Relaxed structures: Fm-3m BaO(100) on Pnma SrSnO3(010)

2 cells of BaO(100) on 1 of SrSnO3(010), with [010] along [001]; the film is strained by +3.7% and +3.7% in the plane and −2.0% along its normal. The learned potential PET-MAD placed the film on the substrate, for up to three pairs of terminations. DFT then relaxed up to 6 Å on each side of the interface, with the rest of the substrate held and the rest of the film rigid, and the same atoms of each slab alone.

The interface (14 Ba, 44 O, 10 Sn and 10 Sr atoms), relaxed in r2SCAN+rVV10:
78
Lattice="5.7181 0 0 0 5.7189 0 0 0 50.4" pbc="T T F"
O 0.296 0.087 7.012
O 2.564 2.946 7.013
Sr 0.093 2.667 7.188
Sr 2.773 5.524 7.188
O 4.036 1.17 8.812
O 4.541 4.031 8.809
Sn 2.87 2.846 9.026
Sn 5.71 5.705 9.025
O 1.186 1.665 9.305
O 1.673 4.523 9.303
Sr 2.837 0.162 11.083
O 3.232 2.777 11.055
Sr 0.024 3.024 11.082
O 5.347 5.635 11.055
O 1.242 1.615 12.794
O 1.617 4.475 12.794
Sn 0 0 13.076
Sn 2.859 2.859 13.076
O 4.101 1.244 13.359
O 4.476 4.103 13.359
O 0.38 0.071 15.097
Sr 5.689 2.712 15.097
O 2.479 2.93 15.097
Sr 2.888 5.571 15.097
O 4.101 1.244 16.835
O 4.476 4.103 16.835
Sn 0 0 17.117
Sn 2.859 2.859 17.117
O 1.242 1.615 17.399
O 1.617 4.475 17.399
Sr 2.83 0.148 19.137
O 3.24 2.789 19.137
Sr 0.029 3.007 19.137
O 5.338 5.648 19.137
O 1.23 1.629 20.89
O 1.629 4.489 20.892
Sn 5.711 0.002 21.152
Sn 2.866 2.861 21.152
O 4.085 1.227 21.421
O 4.493 4.087 21.422
O 0.33 0.053 23.167
Sr 5.713 2.74 23.175
O 2.529 2.908 23.167
Sr 2.864 5.599 23.175
O 4.188 1.314 24.974
O 4.389 4.173 24.97
Sn 2.853 2.841 25.197
Sn 0.005 5.7 25.196
O 1.33 1.514 25.335
O 1.529 4.373 25.332
Ba 2.862 0.017 27.187
Ba 5.714 2.877 27.187
O 2.992 2.846 27.276
O 5.585 5.702 27.276
Ba 0.008 0.011 29.921
O 2.798 -0.001 29.923
O 0.049 2.858 29.923
Ba 2.856 2.87 29.921
O 0.002 0.009 32.605
Ba 2.861 0.009 32.605
Ba 0.002 2.868 32.605
O 2.861 2.868 32.605
Ba 0.002 0.009 35.307
O 2.861 0.009 35.307
O 0.002 2.868 35.307
Ba 2.861 2.868 35.307
O 0.002 0.009 38.01
Ba 2.861 0.009 38.01
Ba 0.002 2.868 38.01
O 2.861 2.868 38.01
Ba 0.011 0.04 40.728
Ba 2.87 2.899 40.728
O 2.852 0.017 40.777
O 5.711 2.876 40.777
O 2.772 2.623 43.266
O 5.631 5.482 43.266
Ba 2.881 0.069 43.387
Ba 0.022 2.929 43.387

The strained slab of Fm-3m BaO(100) alone (14 Ba and 14 O atoms), relaxed in r2SCAN+rVV10:
28
Lattice="5.7181 0 0 0 5.7189 0 0 0 30.24" pbc="T T F"
Ba 0.044 2.827 7.065
Ba 2.904 5.686 7.066
O 5.538 0.178 7.18
O 2.679 3.038 7.179
O 2.852 0.013 9.653
Ba 2.895 2.839 9.712
O 5.712 2.873 9.653
Ba 0.036 5.699 9.712
O 0.004 0.012 12.42
Ba 2.863 0.012 12.42
Ba 0.004 2.871 12.42
O 2.863 2.871 12.42
Ba 0.004 0.012 15.123
O 2.863 0.012 15.123
O 0.004 2.871 15.123
Ba 2.863 2.871 15.123
O 0.004 0.012 17.826
Ba 2.863 0.012 17.826
Ba 0.004 2.871 17.826
O 2.863 2.871 17.826
Ba 0.013 0.042 20.544
Ba 2.872 2.902 20.544
O 2.853 0.019 20.593
O 5.712 2.879 20.593
O 2.773 2.626 23.082
O 5.632 5.485 23.082
Ba 2.883 0.072 23.203
Ba 0.024 2.931 23.203
